Relaxed structures: P6/mmm YCu5(10-10) on P-3m1 ZrTe2(0001)

4 cells of YCu5(10-10) on 6 of ZrTe2(0001), with [0001] along [11-20]; the film is strained by +3.7% and −0.5% in the plane and −1.4% along its normal. The learned potential PET-MAD placed the film on the substrate, for up to three pairs of terminations. DFT then relaxed up to 6 Å on each side of the interface, with the rest of the substrate held and the rest of the film rigid, and the same atoms of each slab alone.

The interface (60 Cu, 24 Te, 12 Y and 12 Zr atoms), relaxed in r2SCAN+rVV10:
108
Lattice="3.9885 0 0 0 20.7249 0 0 0 38.4" pbc="T T F"
Te 1.988 1.147 7.374
Te 3.982 4.601 7.374
Te 1.988 8.055 7.374
Te 3.982 11.509 7.374
Te 1.988 14.963 7.374
Te 3.982 18.417 7.374
Zr 1.981 3.439 9.142
Zr 3.975 6.893 9.142
Zr 1.981 10.347 9.142
Zr 3.975 13.801 9.142
Zr 1.981 17.256 9.142
Zr 3.975 20.71 9.142
Te 3.977 2.299 10.904
Te 1.982 5.753 10.904
Te 3.977 9.207 10.904
Te 1.982 12.662 10.904
Te 3.977 16.116 10.904
Te 1.982 19.57 10.904
Te 1.9 1.185 14.087
Te 0.166 4.61 14.08
Te 0.047 11.532 14.086
Te 1.784 14.967 14.061
Te 3.772 18.354 14.122
Te 2.18 7.979 14.152
Zr 2.079 10.327 15.763
Zr 3.759 13.885 15.834
Zr 3.856 20.694 15.752
Zr 2.175 3.53 15.854
Zr 0.216 6.818 15.908
Zr 1.754 17.192 15.872
Te 1.671 12.606 17.643
Te 1.734 19.612 17.635
Te 0.263 2.235 17.651
Te 0.205 9.257 17.651
Te 2.221 5.692 17.813
Te 3.743 16.068 17.769
Cu 0.909 0.561 19.809
Cu 0.949 10.921 19.812
Y 2.5 3.193 19.908
Cu 0.711 5.693 19.932
Y 2.493 8.212 19.864
Y 3.397 13.577 19.902
Y 3.387 18.555 19.868
Cu 1.142 16.057 19.956
Cu 2.905 0.515 21.233
Cu 2.941 10.894 21.234
Cu 2.801 5.714 21.387
Cu 3.04 16.074 21.391
Cu 0.876 1.804 21.965
Cu 0.808 4.381 21.973
Cu 0.819 7.049 21.956
Cu 0.907 9.618 21.95
Cu 0.98 12.167 21.968
Cu 1.048 14.751 21.998
Cu 1.036 17.404 21.98
Cu 0.95 19.98 21.951
Cu 2.861 3.116 22.72
Cu 2.874 8.309 22.693
Cu 2.981 13.475 22.715
Cu 2.968 18.675 22.694
Y 2.933 0.525 24.12
Cu 0.891 3.113 24.106
Cu 0.898 8.31 24.098
Y 2.92 10.887 24.119
Cu 0.963 13.468 24.108
Cu 0.956 18.679 24.1
Y 2.763 5.718 24.164
Y 3.094 16.081 24.166
Cu 2.922 3.121 25.514
Cu 2.922 8.303 25.514
Cu 2.922 13.484 25.514
Cu 2.922 18.665 25.514
Cu 0.927 1.827 26.244
Cu 0.928 4.417 26.24
Cu 0.927 7.008 26.244
Cu 0.928 9.599 26.24
Cu 0.927 12.19 26.244
Cu 0.928 14.78 26.24
Cu 0.927 17.371 26.244
Cu 0.928 19.961 26.24
Cu 2.922 0.532 26.947
Cu 2.922 5.713 26.947
Cu 2.922 10.894 26.947
Cu 2.922 16.076 26.947
Cu 0.926 0.53 28.351
Y 2.915 3.123 28.362
Cu 0.926 5.712 28.351
Y 2.915 8.304 28.362
Cu 0.926 10.893 28.351
Y 2.915 13.485 28.362
Cu 0.926 16.074 28.351
Y 2.915 18.666 28.362
Cu 2.919 0.53 29.883
Cu 2.919 5.712 29.883
Cu 2.919 10.893 29.883
Cu 2.919 16.074 29.883
Cu 0.924 1.895 30.36
Cu 0.925 4.347 30.36
Cu 0.924 7.076 30.36
Cu 0.925 9.528 30.36
Cu 0.924 12.257 30.36
Cu 0.925 14.709 30.36
Cu 0.924 17.438 30.36
Cu 0.925 19.89 30.36
Cu 2.917 3.119 31.065
Cu 2.917 8.3 31.065
Cu 2.917 13.482 31.065
Cu 2.917 18.663 31.065

The strained slab of P6/mmm YCu5(10-10) alone (60 Cu and 12 Y atoms), relaxed in r2SCAN+rVV10:
72
Lattice="3.9885 0 0 0 20.7249 0 0 0 25.6" pbc="T T F"
Cu 0.923 0.536 7.21
Cu 0.924 5.717 7.21
Cu 0.923 10.899 7.21
Cu 0.923 16.08 7.211
Y 2.913 3.123 7.276
Y 2.915 8.304 7.276
Y 2.917 13.486 7.276
Y 2.917 18.665 7.276
Cu 2.918 0.533 8.582
Cu 2.918 5.715 8.584
Cu 2.918 10.896 8.582
Cu 2.918 16.077 8.584
Cu 0.924 1.863 9.265
Cu 0.924 4.388 9.264
Cu 0.924 7.045 9.264
Cu 0.924 9.57 9.264
Cu 0.924 12.226 9.265
Cu 0.924 14.75 9.264
Cu 0.924 17.407 9.265
Cu 0.924 19.932 9.264
Cu 2.919 3.127 10.045
Cu 2.919 8.308 10.045
Cu 2.918 13.489 10.045
Cu 2.918 18.67 10.045
Y 2.916 0.536 11.44
Cu 0.924 3.125 11.424
Y 2.909 5.718 11.44
Cu 0.924 8.307 11.424
Y 2.917 10.899 11.44
Cu 0.925 13.488 11.424
Y 2.924 16.08 11.44
Cu 0.925 18.669 11.424
Cu 2.919 3.127 12.816
Cu 2.919 8.308 12.816
Cu 2.919 13.489 12.816
Cu 2.919 18.67 12.816
Cu 0.925 1.832 13.546
Cu 0.925 4.423 13.542
Cu 0.925 7.014 13.546
Cu 0.925 9.604 13.542
Cu 0.925 12.195 13.546
Cu 0.925 14.785 13.542
Cu 0.925 17.376 13.546
Cu 0.925 19.966 13.542
Cu 2.919 0.537 14.249
Cu 2.919 5.718 14.249
Cu 2.919 10.9 14.249
Cu 2.919 16.081 14.249
Cu 0.924 0.536 15.653
Y 2.912 3.128 15.664
Cu 0.924 5.717 15.653
Y 2.912 8.309 15.664
Cu 0.924 10.898 15.653
Y 2.912 13.491 15.664
Cu 0.924 16.079 15.653
Y 2.912 18.672 15.664
Cu 2.916 0.536 17.185
Cu 2.916 5.717 17.185
Cu 2.916 10.898 17.185
Cu 2.916 16.079 17.185
Cu 0.921 1.9 17.662
Cu 0.922 4.352 17.662
Cu 0.921 7.081 17.662
Cu 0.922 9.533 17.662
Cu 0.921 12.262 17.662
Cu 0.922 14.714 17.662
Cu 0.921 17.444 17.662
Cu 0.922 19.896 17.662
Cu 2.915 3.125 18.367
Cu 2.915 8.306 18.367
Cu 2.915 13.487 18.367
Cu 2.915 18.668 18.367

The interface (60 Cu, 24 Te, 12 Y and 12 Zr atoms), relaxed in r2SCAN+rVV10:
108
Lattice="3.9885 0 0 0 20.7249 0 0 0 38.4" pbc="T T F"
Te 1.988 1.147 7.472
Te 3.982 4.601 7.472
Te 1.988 8.055 7.472
Te 3.982 11.509 7.472
Te 1.988 14.963 7.472
Te 3.982 18.417 7.472
Zr 1.981 3.439 9.24
Zr 3.975 6.893 9.24
Zr 1.981 10.347 9.24
Zr 3.975 13.801 9.24
Zr 1.981 17.256 9.24
Zr 3.975 20.71 9.24
Te 3.977 2.299 11.002
Te 1.982 5.753 11.002
Te 3.977 9.207 11.002
Te 1.982 12.662 11.002
Te 3.977 16.116 11.002
Te 1.982 19.57 11.002
Te 3.98 11.487 14.086
Te 1.985 15.083 14.079
Te 1.987 7.94 14.191
Te 3.973 18.41 14.231
Te 1.975 1.095 14.286
Te 3.969 4.54 14.275
Zr 3.981 13.894 15.745
Zr 1.986 10.312 15.809
Zr 1.971 3.398 16.01
Zr 3.982 6.894 16.005
Zr 1.978 17.307 16.013
Zr 3.969 20.64 16.018
Te 1.989 12.682 17.451
Te 3.982 9.29 17.737
Te 3.957 2.224 17.843
Te 1.99 5.724 17.816
Te 3.973 16.037 17.775
Te 1.976 19.578 17.892
Cu 1.926 17.595 19.57
Cu 1.933 2.373 19.704
Cu 1.917 7.516 19.726
Cu 1.924 12.606 19.92
Cu 3.916 8.758 20.41
Cu 3.921 16.473 20.438
Cu 3.922 1.056 20.476
Cu 3.921 3.519 20.547
Cu 3.912 6.258 20.541
Cu 3.918 18.962 20.497
Cu 3.919 11.391 20.591
Cu 3.92 13.832 20.597
Cu 1.926 20.424 20.921
Cu 1.923 4.833 20.997
Cu 1.924 10.043 21.021
Cu 1.927 15.186 21.031
Y 1.928 2.232 22.543
Cu 3.919 4.88 22.537
Y 1.923 7.469 22.526
Y 1.924 17.791 22.476
Cu 3.921 20.387 22.487
Cu 3.917 9.981 22.559
Y 1.919 12.618 22.617
Cu 3.919 15.249 22.561
Cu 1.925 4.859 23.949
Cu 1.926 20.367 23.934
Cu 1.924 10.025 23.971
Cu 1.925 15.227 23.968
Cu 3.919 0.965 24.662
Cu 3.918 3.556 24.666
Cu 3.919 6.146 24.662
Cu 3.918 8.737 24.666
Cu 3.919 11.328 24.662
Cu 3.918 13.918 24.666
Cu 3.919 16.509 24.662
Cu 3.918 19.1 24.666
Cu 1.925 2.26 25.391
Cu 1.925 7.441 25.391
Cu 1.925 12.623 25.391
Cu 1.925 17.804 25.391
Cu 3.918 2.258 26.772
Y 1.925 4.853 26.768
Cu 3.918 7.439 26.772
Y 1.925 10.034 26.768
Cu 3.918 12.62 26.772
Y 1.925 15.215 26.768
Cu 3.918 17.801 26.772
Y 1.925 20.396 26.768
Cu 1.924 2.261 28.148
Cu 1.924 7.442 28.148
Cu 1.924 12.624 28.148
Cu 1.924 17.805 28.148
Cu 3.917 0.978 28.91
Cu 3.918 3.543 28.903
Cu 3.917 6.159 28.91
Cu 3.918 8.725 28.903
Cu 3.917 11.34 28.91
Cu 3.918 13.906 28.903
Cu 3.917 16.522 28.91
Cu 3.918 19.087 28.903
Cu 1.923 4.85 29.607
Cu 1.923 10.031 29.607
Cu 1.923 15.212 29.607
Cu 1.923 20.394 29.607
Y 1.921 2.257 30.901
Y 1.921 7.438 30.901
Y 1.921 12.62 30.901
Y 1.921 17.801 30.901
Cu 3.914 4.846 30.97
Cu 3.914 10.027 30.97
Cu 3.914 15.209 30.97
Cu 3.914 20.39 30.97

The strained slab of P6/mmm YCu5(10-10) alone (60 Cu and 12 Y atoms), relaxed in r2SCAN+rVV10:
72
Lattice="3.9885 0 0 0 20.7249 0 0 0 25.6" pbc="T T F"
Cu 1.924 2.254 7.242
Cu 1.924 7.436 7.242
Cu 1.924 12.617 7.242
Cu 1.924 17.798 7.242
Cu 3.918 1.023 7.924
Cu 3.918 3.485 7.924
Cu 3.918 6.205 7.923
Cu 3.918 8.666 7.924
Cu 3.918 11.386 7.924
Cu 3.918 13.848 7.924
Cu 3.918 16.567 7.924
Cu 3.918 19.029 7.923
Cu 1.924 4.845 8.365
Cu 1.924 10.026 8.366
Cu 1.924 15.207 8.366
Cu 1.924 20.389 8.364
Y 1.923 2.254 9.926
Cu 3.918 4.846 9.94
Y 1.923 7.435 9.925
Cu 3.918 10.027 9.94
Y 1.923 12.617 9.926
Cu 3.918 15.207 9.94
Y 1.922 17.8 9.926
Cu 3.918 20.388 9.94
Cu 1.925 4.844 11.352
Cu 1.925 10.026 11.352
Cu 1.925 15.209 11.352
Cu 1.925 20.39 11.352
Cu 3.919 0.96 12.057
Cu 3.919 3.551 12.061
Cu 3.919 6.142 12.057
Cu 3.919 8.733 12.061
Cu 3.919 11.323 12.057
Cu 3.919 13.914 12.061
Cu 3.919 16.504 12.057
Cu 3.919 19.095 12.061
Cu 1.925 2.255 12.787
Cu 1.925 7.436 12.787
Cu 1.925 12.618 12.787
Cu 1.925 17.799 12.787
Cu 3.918 2.253 14.168
Y 1.925 4.848 14.164
Cu 3.918 7.434 14.168
Y 1.925 10.029 14.164
Cu 3.918 12.615 14.168
Y 1.925 15.211 14.164
Cu 3.918 17.797 14.168
Y 1.925 20.392 14.164
Cu 1.924 2.256 15.544
Cu 1.924 7.438 15.544
Cu 1.924 12.619 15.544
Cu 1.924 17.8 15.544
Cu 3.917 0.973 16.305
Cu 3.918 3.539 16.299
Cu 3.917 6.154 16.305
Cu 3.918 8.72 16.299
Cu 3.917 11.336 16.305
Cu 3.918 13.901 16.299
Cu 3.917 16.517 16.305
Cu 3.918 19.082 16.299
Cu 1.923 4.845 17.003
Cu 1.923 10.026 17.003
Cu 1.923 15.208 17.003
Cu 1.923 20.389 17.003
Y 1.921 2.252 18.297
Y 1.921 7.434 18.297
Y 1.921 12.615 18.297
Y 1.921 17.796 18.297
Cu 3.914 4.841 18.366
Cu 3.914 10.023 18.366
Cu 3.914 15.204 18.366
Cu 3.914 20.385 18.366
